Relaxed surfaces of La2Mg2Sb3 (R-3m)

Miller indices refer to the conventional cell with roughly a = 4.6 Å, c = 34.3 Å. A slab's termination, or an adsorbate's site, needn't be the most stable one. Unless it was free, the lattice is the bulk crystal's, which may come from another functional.

A (01-15) slab (8 La, 8 Mg and 12 Sb atoms), relaxed in r2SCAN+rVV10:
28
Lattice="4.658 0 0 2.329 13.198 0 0 0 28.2448" pbc="T T F"
Mg 4.658 3.951 8.178
Sb 2.329 2.478 8.425
La 4.658 0.062 8.888
Sb 4.658 11.113 8.865
Sb 4.658 6.56 9.125
La 2.329 8.925 9.322
Mg 2.329 5.175 9.994
Mg 2.329 1.989 11.243
Sb 4.658 0.534 12.033
La 4.658 11.267 12.177
Sb 2.329 9.076 12.44
La 4.658 6.865 12.602
Sb 2.329 4.449 12.742
Mg 4.658 3.048 13.468
Mg 2.329 13.073 14.777
Sb 4.658 11.672 15.503
La 2.329 9.257 15.643
Sb 4.658 7.046 15.805
La 2.329 4.854 16.068
Sb 4.658 2.39 16.212
Mg 2.329 0.935 17.001
Mg 4.658 10.946 18.25
La 4.658 7.196 18.923
Sb 2.329 9.561 19.12
La 4.658 2.861 19.357
Sb 2.329 5.008 19.38
Sb 2.329 0.445 19.82
Mg 2.329 12.17 20.067

A (0001) slab (2 La, 2 Mg and 3 Sb atoms), relaxed in r2SCAN+rVV10:
7
Lattice="4.658 0 0 -2.329 4.034 0 0 0 24.968" pbc="T T F"
Mg 0 0 8.046
Sb 2.329 1.345 8.607
La 0 2.689 10.714
Sb 0 0 12.484
La 2.329 1.345 14.254
Sb 0 2.689 16.36
Mg 0 0 16.922

A (0 1 -1 14) slab (10 La, 10 Mg and 15 Sb atoms), relaxed in r2SCAN+rVV10:
35
Lattice="4.658 0 0 0 21.9858 0 0 0 27.7947" pbc="T T F"
Sb 2.329 16.947 7.921
Mg 0 15.448 8.029
La 0 18.964 9.029
Sb 0 13.308 9.842
Sb 2.329 21.101 9.776
Mg 2.329 11.81 10.065
La 0 1.066 10.808
La 2.329 15.505 10.97
Mg 0 5.083 11.379
Sb 2.329 3.329 11.509
Mg 0 8.121 11.592
Sb 0 17.58 11.866
Sb 2.329 9.792 11.955
La 2.329 19.663 12.771
La 0 12.022 12.996
Sb 0 21.793 13.728
Mg 2.329 1.522 13.801
Sb 2.329 14.146 13.897
Mg 2.329 4.784 13.994
Sb 0 6.499 14.067
La 0 16.27 14.799
La 2.329 8.629 15.024
Sb 2.329 18.5 15.84
Sb 0 10.712 15.928
Mg 0 20.171 16.203
Sb 2.329 2.978 16.286
Mg 0 1.224 16.416
La 2.329 12.787 16.825
La 0 5.24 16.987
Mg 2.329 16.483 17.73
Sb 2.329 7.191 18.019
Sb 0 14.984 17.953
La 0 9.328 18.766
Mg 0 12.844 19.766
Sb 2.329 11.345 19.874

A (1 1 -2 21) slab (16 La, 16 Mg and 24 Sb atoms), relaxed in r2SCAN+rVV10:
56
Lattice="8.068 0 0 -1.3447 19.869 0 0 0 25.8522" pbc="T T F"
Sb -0.011 4.544 7.88
Sb 2.606 10.346 8.316
La 1.211 7.356 8.355
Mg 6.752 2.206 8.513
Sb 5.213 16.2 8.499
Mg -0.495 17.838 8.566
La 3.828 13.178 8.705
Sb 4.057 2.481 9.081
Mg 2.461 16.94 9.212
Mg 2.823 0.043 9.546
La 5.466 5.375 9.567
Sb 6.716 8.4 9.714
La 0.1 11.188 10.024
Sb 1.264 14.365 10.015
Sb 0.033 0.404 10.261
La 1.386 3.535 10.648
Mg 6.61 14.915 10.595
Mg 5.245 17.924 10.84
Sb 2.712 6.475 10.983
La 4.027 9.381 11.092
Sb 5.375 12.456 11.403
Sb 2.675 18.49 11.78
La 5.369 1.646 12.017
Mg 2.632 12.948 12.134
Sb 6.753 4.55 12.329
Mg 1.349 16.079 12.324
La 0.016 7.464 12.565
Sb 1.377 10.524 12.888
Sb 6.691 16.595 12.964
La -0.016 19.655 13.287
Sb 2.66 2.7 13.524
Mg 6.719 11.04 13.528
Mg 5.436 14.171 13.718
La 4.044 5.604 13.835
Sb 5.393 8.629 14.072
Sb 2.693 14.664 14.449
La 4.041 17.739 14.76
Sb 6.701 0.776 14.87
Mg 2.823 9.196 15.013
La -0.041 3.715 15.204
Mg 1.458 12.205 15.257
Sb 1.312 6.847 15.591
Sb 6.804 12.755 15.837
La -0.1 15.932 15.828
Sb 1.352 18.719 16.138
La 3.946 1.875 16.285
Mg 6.59 7.207 16.307
Mg 5.607 10.179 16.641
Sb 5.355 4.77 16.772
La 4.24 13.942 17.147
Mg 2.661 5.045 17.34
Mg 0.495 9.281 17.286
Sb 2.855 10.919 17.353
Sb 5.462 16.773 17.536
La -1.211 19.764 17.497
Sb 1.356 2.706 17.973

A (12-32) slab (14 La, 14 Mg and 21 Sb atoms), relaxed in r2SCAN+rVV10:
49
Lattice="12.324 0 0 -5.2817 11.4025 0 0 0 26.9575" pbc="T T F"
Sb 2.739 3.547 8.196
La 5.213 1.622 8.808
Mg 0.883 5.573 8.915
Sb 2.598 11.195 8.908
Sb 7.86 7.493 9.481
La 5.121 9.341 9.473
Sb -1.582 3.651 9.626
Mg 8.226 4.755 9.738
Mg -1.63 6.786 9.807
La 0.978 1.746 10.196
Sb -1.786 11.091 10.458
Mg 3.549 4.385 10.707
La 0.876 9.254 10.796
Sb 3.455 7.231 11.075
Sb 6.2 3.464 11.256
La 8.841 1.436 11.513
Mg 6.149 6.419 11.483
Sb 6.192 11.01 11.916
Mg -0.94 4.301 12.276
La -3.54 9.119 12.266
Sb -0.912 7.168 12.685
Sb 1.785 3.378 12.815
Mg 1.731 6.238 13.07
La 4.416 1.283 13.166
Sb 1.761 10.859 13.479
La 4.387 9.032 13.792
Mg 7.072 4.077 13.888
Sb 7.018 6.937 14.143
Sb 9.715 3.147 14.272
La 0.018 1.197 14.691
Mg -2.582 6.014 14.682
Sb -2.671 10.707 15.042
La -0.038 8.88 15.445
Mg 2.654 3.897 15.474
Sb 2.603 6.851 15.702
Sb 5.348 3.084 15.883
La 7.927 1.062 16.162
Mg 5.254 5.931 16.25
Sb 5.308 10.627 16.499
La 7.825 8.569 16.761
Mg 10.433 3.53 17.151
Mg 0.577 5.56 17.22
Sb -1.94 6.664 17.332
La 3.682 0.975 17.485
Sb 0.943 2.822 17.477
Mg 7.92 4.742 18.042
Sb 0.923 10.522 18.05
La 3.59 8.693 18.149
Sb 6.064 6.768 18.761

A (21-31) slab (14 La, 14 Mg and 21 Sb atoms), relaxed in r2SCAN+rVV10:
49
Lattice="11.6712 0 0 -2.7886 12.0044 0 0 0 28.2424" pbc="T T F"
Sb 1.333 10.096 8.433
La 0.213 7.268 9.253
Mg 5.511 0.271 9.476
Sb -0.992 4.3 9.595
Sb 3.586 2.41 9.806
La 9.56 1.492 10.401
Mg 5.348 4.567 10.393
Sb 5.403 10.527 10.473
La -0.553 11.496 10.605
Mg 2.723 9.484 10.792
Mg 5.467 7.521 10.969
Sb -1.916 8.611 11.099
Sb 2.569 6.749 11.326
La 8.661 5.646 11.694
La 1.231 3.837 11.898
Sb 7.304 2.686 12.228
Mg 4.514 1.919 12.392
Sb 0.037 0.899 12.617
Mg 4.358 11.852 12.733
Sb 1.565 11.127 12.968
La 7.676 9.97 13.103
La 0.239 8.121 13.534
Sb 6.418 6.968 13.756
Mg 3.634 6.244 13.861
Sb -0.93 5.206 14.121
Mg 6.178 4.169 14.382
Sb 3.394 3.445 14.486
La 9.573 2.292 14.709
La 2.136 0.443 15.14
Sb 5.459 11.29 15.275
Mg 2.666 10.565 15.509
Sb -1.896 9.514 15.625
Mg 5.299 8.494 15.851
Sb 2.508 7.727 16.014
La 8.581 6.576 16.344
La 1.151 4.767 16.548
Sb 7.243 3.664 16.916
Sb 0.057 1.802 17.143
Mg 4.345 2.892 17.273
Mg 7.089 0.929 17.45
La 7.577 10.921 17.637
Mg 4.464 5.846 17.85
La 0.252 8.921 17.842
Sb 1.621 11.89 17.77
Sb 6.226 8.003 18.436
Sb -0.867 6.113 18.647
Mg 4.301 10.142 18.767
La 9.599 3.145 18.99
Sb 8.479 0.317 19.809

A (0 1 -1 11) slab (10 La, 10 Mg and 15 Sb atoms), relaxed in r2SCAN+rVV10:
35
Lattice="4.658 0 0 2.329 18.6485 0 0 0 28.2023" pbc="T T F"
Sb 4.658 4.713 7.85
Mg 2.329 3.204 8.15
La 2.329 6.813 8.719
Sb 4.658 9.054 9.25
La 2.329 11.119 10
Mg 2.329 18.25 10.048
Mg 2.329 15.245 10.093
Sb 2.329 1.288 10.194
Sb 4.658 13.475 10.411
La 4.658 3.566 11.016
Sb 2.329 5.789 11.699
La 4.658 7.941 12.348
Mg 4.658 15.28 12.669
Sb 2.329 16.926 12.707
Mg 4.658 11.922 12.825
Sb 2.329 10.261 13.097
La 2.329 0.504 13.404
Sb 4.658 2.651 14.101
La 2.329 4.797 14.798
Sb 4.658 13.688 15.105
Mg 2.329 12.027 15.378
Sb 4.658 7.024 15.495
Mg 2.329 8.669 15.533
La 2.329 16.009 15.855
Sb 4.658 18.161 16.504
La 4.658 1.735 17.186
Sb 2.329 10.475 17.792
Sb 2.329 4.013 18.008
Mg 4.658 8.705 18.109
Mg 4.658 5.699 18.155
La 4.658 12.831 18.203
Sb 2.329 14.895 18.952
La 4.658 17.137 19.484
Mg 2.329 2.097 20.052
Sb 4.658 0.588 20.353

A (0 1 -1 17) slab (12 La, 12 Mg and 18 Sb atoms), relaxed in r2SCAN+rVV10 with the first 20 atoms held:
42
Lattice="4.658 0 0 2.329 25.5251 0 0 0 29.3784" pbc="T T F"
Sb 2.329 22.867 12.399
Mg 4.658 24.46 12.584
La 4.658 9.557 12.808
La 2.329 17.15 12.98
Mg 2.329 2.247 13.205
Sb 4.658 3.84 13.39
Sb 2.329 11.547 13.792
Sb 4.658 19.254 14.194
Mg 2.329 20.848 14.379
La 2.329 5.944 14.603
La 4.658 13.537 14.775
Mg 2.329 24.159 15
Sb 2.329 0.227 15.185
Sb 4.658 7.934 15.587
Sb 2.329 15.642 15.989
Mg 4.658 17.235 16.174
La 4.658 2.332 16.398
La 2.329 9.925 16.57
Mg 4.658 20.546 16.794
Sb 2.329 22.14 16.98
Sb 2.329 14.825 8.027
Mg 4.658 13.327 8.054
La 4.658 16.752 9.278
Sb 4.658 11.05 9.696
Mg 2.329 9.582 9.807
Sb 2.329 18.863 10.162
La 2.329 13.157 10.973
La 4.658 20.688 11.355
Sb 2.329 7.42 11.518
Mg 4.658 5.942 11.613
Sb 4.658 15.152 11.994
Sb 2.329 4.33 17.385
Mg 2.329 13.54 17.766
Sb 4.658 12.062 17.86
La 4.658 24.319 18.024
La 4.658 6.325 18.406
Sb 4.658 0.619 19.216
Mg 4.658 9.9 19.572
Sb 2.329 8.432 19.683
La 2.329 2.73 20.1
Mg 2.329 6.155 21.324
Sb 4.658 4.656 21.351

A (1 1 -2 12) slab (12 La, 12 Mg and 18 Sb atoms), relaxed in r2SCAN+rVV10:
42
Lattice="8.068 0 0 2.6893 14.6893 0 0 0 27.04" pbc="T T F"
Sb 5.341 5.762 7.682
La 3.882 2.95 8.604
Mg 2.934 6.426 8.732
Sb 2.689 0.034 9.034
Mg 5.514 8.281 9.419
Sb 1.252 4.317 9.647
La 4.137 11.79 9.819
Mg 6.596 5.135 10.052
Sb 2.634 8.833 10.092
La 8.194 1.236 10.375
Sb 9.515 13.109 10.836
Sb 5.408 2.865 11.409
Mg 1.296 6.69 11.412
La 8.091 10.276 11.418
La 6.813 14.475 11.949
Mg 2.67 3.528 11.99
Sb 6.69 7.283 11.991
Sb 5.431 11.681 12.679
Mg 5.411 5.144 13.225
La 4.029 8.816 13.173
Sb 1.372 1.352 13.293
Sb 2.662 5.788 13.747
Mg 6.691 1.996 13.815
La 2.694 13.013 13.867
Sb 9.36 10.149 14.361
Mg 1.364 3.613 15.05
Sb 8.101 14.547 15.049
La 7.978 7.355 15.091
Mg 2.738 0.451 15.628
Sb 6.694 4.275 15.631
La 6.7 11.554 15.622
Sb 5.277 8.721 16.204
La 3.908 5.905 16.665
Sb 4.09 12.996 16.948
Mg 5.506 2.005 16.988
La 2.587 10.04 17.221
Sb 2.782 2.824 17.393
Mg 9.277 13.549 17.621
Sb 1.345 7.107 18.006
Mg 1.1 0.714 18.308
La 8.22 4.191 18.436
Sb 6.761 1.378 19.358

A (11-23) slab (10 La, 10 Mg and 15 Sb atoms), relaxed in r2SCAN+rVV10:
35
Lattice="8.068 0 0 -1.3447 11.5935 0 0 0 26.6401" pbc="T T F"
Sb -0.174 6.564 8.008
Mg 1.139 4.06 8.409
La 5.289 8.257 8.596
Sb 2.725 10.264 8.759
La 1.486 0.467 9.262
Mg 3.95 3.104 9.327
Sb 6.827 2.308 9.359
Mg 6.638 5.124 10.03
Sb 3.942 5.961 10.226
La 1.335 7.926 10.525
Sb 6.738 9.759 11.02
La 4.052 11.53 11.35
Sb 2.715 1.861 11.83
Mg -0.068 2.726 11.906
Mg 2.665 4.687 12.348
Sb -0.03 5.557 12.567
La 5.339 7.472 12.945
Sb 2.689 9.254 13.32
La 0.04 11.037 13.695
Sb 6.754 1.358 14.073
Mg 4.058 2.227 14.292
Mg 6.791 4.189 14.734
Sb 4.008 5.054 14.81
La 1.327 6.978 15.29
Sb 6.709 8.75 15.62
La 4.044 10.582 16.115
Sb 2.782 0.954 16.414
Mg 0.086 1.791 16.61
Mg 2.774 3.81 17.313
Sb -0.104 4.606 17.281
La 5.237 6.448 17.378
Sb 2.654 8.244 17.881
La 0.09 10.252 18.044
Mg 5.584 2.854 18.231
Sb 6.898 0.351 18.632

A (1 1 -2 15) slab (14 La, 14 Mg and 21 Sb atoms), relaxed in r2SCAN+rVV10:
49
Lattice="8.068 0 0 -1.3447 16.2663 0 0 0 26.4758" pbc="T T F"
Sb 1.304 2.044 7.593
La 6.568 15.48 8.28
Sb 5.375 12.607 8.449
Mg 5.546 6.679 8.467
Mg 6.955 2.642 8.695
Sb 2.72 6.755 8.836
La 4.076 9.654 8.868
Sb 5.284 0.505 9.436
Mg 1.514 4.319 9.403
Mg 2.565 1.236 9.923
La 2.806 13.681 9.891
Sb 1.418 10.88 10.068
La 0.112 7.956 10.301
Sb 6.754 4.861 10.373
Sb 0.018 15.144 11.094
La 6.788 12.045 11.32
Mg 5.318 2.659 11.448
Sb 5.427 9.179 11.687
Mg 5.35 15.764 11.705
La 4 6.277 11.873
Sb 2.635 3.255 12.006
Sb 4.06 13.487 12.797
La 2.723 10.402 13.043
Mg 1.369 0.996 13.075
Sb 1.345 7.522 13.238
La -0.033 4.643 13.433
Mg 1.32 14.049 13.401
Sb 6.697 1.558 13.679
Sb 0.055 11.79 14.47
La 6.757 8.768 14.603
Sb 5.331 5.866 14.789
Mg 4.063 15.547 14.771
Mg 5.44 12.386 15.028
La 3.969 2.999 15.156
Sb 1.327 16.167 15.382
Sb 4.004 10.184 16.103
La 2.577 7.089 16.175
Sb 1.271 4.165 16.408
La 7.951 1.364 16.584
Mg 0.125 13.809 16.553
Sb 5.473 14.54 17.04
Mg 1.175 10.726 17.073
La 6.681 5.391 17.607
Sb -0.031 8.29 17.64
Mg 3.803 12.403 17.781
Sb 5.383 2.438 18.026
Mg 5.212 8.366 18.008
La 2.844 15.831 18.196
Sb 1.385 13.001 18.883

A (1 1 -2 18) slab (16 La, 16 Mg and 24 Sb atoms), relaxed in r2SCAN+rVV10 with the first 21 atoms held:
56
Lattice="8.068 0 0 2.6893 18.0073 0 0 0 26.8079" pbc="T T F"
La 8.068 11.892 11.447
Sb 4.034 2.966 11.542
Sb 6.723 8.97 11.545
Sb 9.413 14.975 11.548
La 5.379 6.049 11.643
Mg 6.723 15.527 12.227
Mg 2.689 0.607 12.333
La 4.034 10.084 12.916
Sb 8.068 1.158 13.011
Sb 2.689 7.163 13.014
Sb 5.379 13.168 13.017
La 1.345 4.242 13.112
Mg 2.689 13.719 13.696
Mg 9.413 16.806 13.801
La 8.068 8.277 14.385
Sb 6.723 5.356 14.483
Sb 9.413 11.36 14.486
Sb 6.723 17.358 14.48
La 5.379 2.434 14.581
Mg 6.723 11.912 15.165
Mg 5.379 14.999 15.27
Mg 6.864 6.633 8.29
Mg 0.846 2.194 8.44
Sb 6.588 0.53 8.491
Sb 4.047 6.701 8.605
Sb 6.684 12.695 8.609
La 5.381 9.653 8.778
La 7.87 15.571 8.816
Mg 3.819 1.314 9.105
Mg 2.813 4.313 9.29
Sb 8.112 4.681 10.034
Sb 2.712 10.805 10.047
La 1.437 7.815 10.122
La 4.113 13.635 10.143
Sb 5.303 16.801 10.063
Mg 10.664 17.406 10.68
Mg 6.648 2.369 10.772
Sb 2.653 3.534 15.992
La 3.95 6.493 15.994
Sb 5.3 9.588 16.032
Sb 2.68 15.569 15.953
La 1.331 0.64 16.097
Mg 9.519 13.13 16.815
Mg 2.483 10.094 17.014
La 7.972 4.748 17.306
Sb 1.278 7.642 17.394
Sb 6.809 13.805 17.415
La 7.982 16.918 17.359
Sb 6.743 1.716 17.464
Mg 5.106 11.637 17.936
Mg 6.677 7.975 17.958
La 4.149 2.876 18.681
La 4.197 15.014 18.717
Sb 5.34 5.739 18.844
Sb 5.445 17.896 18.918
Sb 2.695 12.136 19.083

A (1 2 -3 14) slab (16 La, 16 Mg and 24 Sb atoms), relaxed in r2SCAN+rVV10:
56
Lattice="12.324 0 0 0 13.4019 0 0 0 25.6987" pbc="T T F"
La 12.081 4.295 8.017
Sb 8.816 10.58 8
Mg 1.085 1.296 8.437
Sb 10.557 1.707 8.444
Sb 9.654 6.102 8.454
Mg 6.363 11.581 8.572
La 7.163 7.93 8.976
La 7.972 3.51 9.243
Sb 4.373 9.805 9.427
Mg 8.939 13.072 9.386
Sb 5.299 5.361 9.621
Sb 6.17 0.776 9.65
Mg 1.823 10.803 9.766
La 3.573 2.734 10.323
La 2.734 7.095 10.414
Mg 9.684 10.047 10.573
Sb 0.011 8.994 10.721
Sb 0.908 4.518 10.921
Mg 4.412 12.387 10.961
Sb 1.71 13.326 10.953
La 10.593 6.292 11.527
La 11.412 1.903 11.664
Sb 7.937 8.257 12.091
Mg 5.253 9.274 12.115
Sb 9.659 12.509 12.213
Sb 8.802 3.71 12.289
Mg 12.3 11.457 12.312
La 6.154 5.497 12.808
La 7.051 1.07 12.891
Sb 4.402 2.857 13.41
Mg 0.904 8.511 13.386
Sb 3.545 7.46 13.486
Mg 7.951 10.695 13.584
Sb 5.267 11.711 13.608
La 1.792 4.663 14.035
La 2.612 0.275 14.171
Sb 11.494 6.643 14.746
Mg 8.793 7.582 14.738
Sb 12.297 2.049 14.778
Sb 0.87 10.974 14.977
Mg 3.521 9.922 15.125
La 10.47 12.873 15.284
La 9.631 3.833 15.375
Mg 11.381 9.166 15.932
Sb 7.034 5.791 16.048
Sb 7.906 1.206 16.077
Mg 4.265 6.897 16.313
Sb 8.831 10.164 16.272
La 5.233 3.057 16.456
La 6.041 12.039 16.723
Mg 6.842 8.388 17.127
Sb 3.55 0.465 17.245
Sb 2.647 4.86 17.255
Mg 12.12 5.271 17.261
La 1.124 2.272 17.682
Sb 4.389 9.389 17.699

A (22-49) slab (20 La, 20 Mg and 30 Sb atoms), relaxed in r2SCAN+rVV10:
70
Lattice="8.068 0 0 1.3447 23.7647 0 0 0 26.696" pbc="T T F"
La 7.835 19.906 8.132
Sb 1.409 13.922 8.193
Sb 7.901 5.893 8.309
Sb 5.31 21.668 8.405
Mg 1.118 3.376 8.49
Mg 6.994 14.69 8.952
La 5.312 7.554 9.068
Mg 1.386 16.706 9.082
La 2.769 23.528 9.083
Sb 6.783 1.56 9.305
Mg 3.914 2.375 9.362
Sb 2.768 9.488 9.437
Sb 6.562 17.427 9.458
La 8.323 11.366 9.937
Mg 6.635 4.311 10.214
La 3.993 19.314 10.154
Sb 3.948 5.12 10.482
Sb 5.394 13.081 10.524
Sb 1.322 21.093 10.595
Mg 2.681 13.994 10.653
La 1.332 7.04 10.94
La 6.714 22.821 11.089
Mg 5.327 15.842 11.456
Sb 6.77 8.855 11.578
Sb 2.689 0.899 11.736
Sb 2.662 16.719 11.744
Mg 7.985 1.745 11.879
La 4.062 10.509 12.146
La 8.062 18.619 12.276
Mg 2.681 3.669 12.485
Sb 8.053 4.5 12.778
Sb 1.366 12.42 12.751
Sb 5.383 20.377 12.853
Mg 6.716 13.284 13.002
La 5.374 6.376 13.316
La 2.694 22.081 13.38
Mg 1.352 15.173 13.694
Sb 2.685 8.08 13.843
Sb 6.738 0.192 13.918
Sb 6.702 16.037 13.945
Mg 4.042 1.023 14.211
La 8.074 9.838 14.42
La 4.006 17.948 14.55
Mg 6.807 2.947 14.817
Sb 4.034 3.793 14.96
Sb 5.406 11.738 14.952
Sb 1.298 19.602 15.118
Mg 2.741 12.615 15.24
La 1.354 5.636 15.607
La 6.736 21.417 15.756
Mg 5.387 14.463 16.043
Sb 6.746 7.364 16.101
Sb 2.674 15.376 16.172
Sb 4.12 23.337 16.214
Mg 0.088 0.382 16.482
La 4.075 9.143 16.542
La 7.813 17.091 16.759
Sb 1.506 11.03 17.238
Mg 2.81 2.317 17.334
Sb 5.3 18.969 17.259
Sb 8.009 3.132 17.391
La 5.299 4.929 17.613
Mg 6.682 11.751 17.614
La 2.756 20.903 17.628
Mg 1.074 13.767 17.744
Mg 5.605 1.316 18.206
Sb 2.758 6.79 18.291
Sb 8.235 22.564 18.387
Sb 6.659 14.535 18.503
La 8.301 8.551 18.564

A (1 2 -3 14) slab (16 La, 16 Mg and 24 Sb atoms), relaxed in r2SCAN+rVV10 with the first 21 atoms held:
56
Lattice="12.324 0 0 0 13.4019 0 0 0 26.26" pbc="T T F"
La 2.641 0.302 11.331
Sb 11.444 6.629 11.696
Mg 8.803 7.64 11.73
Sb 0 2.069 11.838
Mg 3.521 9.9 11.946
Sb 0.88 10.911 11.98
La 9.683 3.836 12.345
La 10.563 12.895 12.623
Sb 7.042 5.82 12.988
Mg 4.401 6.831 13.022
Sb 7.923 1.26 13.13
Mg 11.444 9.09 13.238
Sb 8.803 10.101 13.272
La 5.282 3.026 13.637
La 6.162 12.085 13.915
Sb 2.641 5.01 14.28
Mg 0 6.022 14.314
Sb 3.521 0.45 14.422
Mg 7.042 8.281 14.53
Sb 4.401 9.292 14.564
La 0.88 2.217 14.929
Sb 0.049 8.978 7.71
Mg 9.981 10.032 8.386
La 10.528 6.473 8.691
La 11.354 1.735 8.919
Sb 8.854 3.696 9.131
Sb 7.896 8.241 9.083
Mg 0.342 11.767 9.11
Sb 9.635 12.598 9.385
Mg 5.328 9.227 9.459
La 6.238 5.421 9.942
La 7.074 1.122 10.114
Mg 0.863 8.55 10.316
Sb 3.505 7.367 10.355
Sb 4.386 2.891 10.465
Sb 5.204 11.771 10.578
Mg 7.861 10.843 10.681
La 1.834 4.656 11.209
La 1.733 11.276 15.28
Mg 7.987 5.14 15.612
Sb 10.639 4.14 15.652
Sb 11.416 13.058 15.771
Sb 12.32 8.499 15.874
Mg 2.649 7.434 15.991
La 8.781 1.425 16.138
La 9.653 10.474 16.347
Mg 10.521 6.663 16.847
Sb 6.246 3.326 16.898
Mg 3.471 4.329 16.987
Sb 7.089 12.19 17.025
Sb 7.976 7.707 17.185
La 4.502 0.597 17.433
La 5.142 9.563 17.708
Mg 5.98 5.906 17.978
Sb 2.864 11.533 18.168
Sb 3.479 6.768 18.538

A (1 1 -2 18) slab (16 La, 16 Mg and 24 Sb atoms), relaxed in r2SCAN+rVV10:
56
Lattice="8.068 0 0 2.6893 18.0073 0 0 0 27.2855" pbc="T T F"
Mg 5.532 1.211 8.116
Sb 8.032 12.871 8.225
Sb 2.704 1.281 8.477
Sb 5.366 7.131 8.599
La 6.575 9.987 8.69
La 4.065 4.167 8.776
Mg 5.607 13.366 9.36
Mg 4.045 17.087 9.36
Sb 3.941 11.191 9.942
Sb 9.412 17.353 9.902
La 8.146 2.376 10.062
Sb 1.414 5.294 10.095
La 2.809 8.087 10.146
Mg 8.191 14.906 10.271
Mg 9.291 11.872 10.49
Sb 5.399 15.455 11.232
La 6.779 6.352 11.424
La 4.054 0.55 11.478
Sb 8.091 9.445 11.467
Sb 5.42 3.478 11.555
Mg 5.359 10 12.123
Mg 3.955 13.155 12.117
Sb 9.361 13.724 12.744
Sb 1.349 1.668 12.931
La 2.655 16.782 12.876
La 2.72 4.561 12.99
Sb 4.061 7.643 13.038
Mg 8.093 11.391 13.616
Mg 1.32 8.157 13.669
Sb 5.352 11.905 14.247
La 6.693 14.987 14.296
La 6.757 2.767 14.41
Sb 8.064 17.881 14.355
Sb 8.12 5.825 14.542
Mg 5.458 6.394 15.169
Mg 4.053 9.548 15.163
Sb 3.993 16.07 15.731
La 2.67 0.991 15.807
Sb 9.389 10.103 15.819
La 2.633 13.196 15.861
Sb 4.014 4.093 16.053
Mg 8.19 7.676 16.795
Mg 1.222 4.642 17.015
La 6.603 11.461 17.14
Sb 7.998 14.254 17.191
La 9.335 17.172 17.223
Sb 5.471 8.357 17.344
Sb 8.069 2.196 17.384
Mg 5.368 2.461 17.925
Mg 3.806 6.183 17.925
La 5.348 15.382 18.51
La 2.838 9.561 18.596
Sb 4.046 12.418 18.686
Sb 4.019 0.259 18.809
Sb 1.38 6.678 19.06
Mg 1.191 0.33 19.17
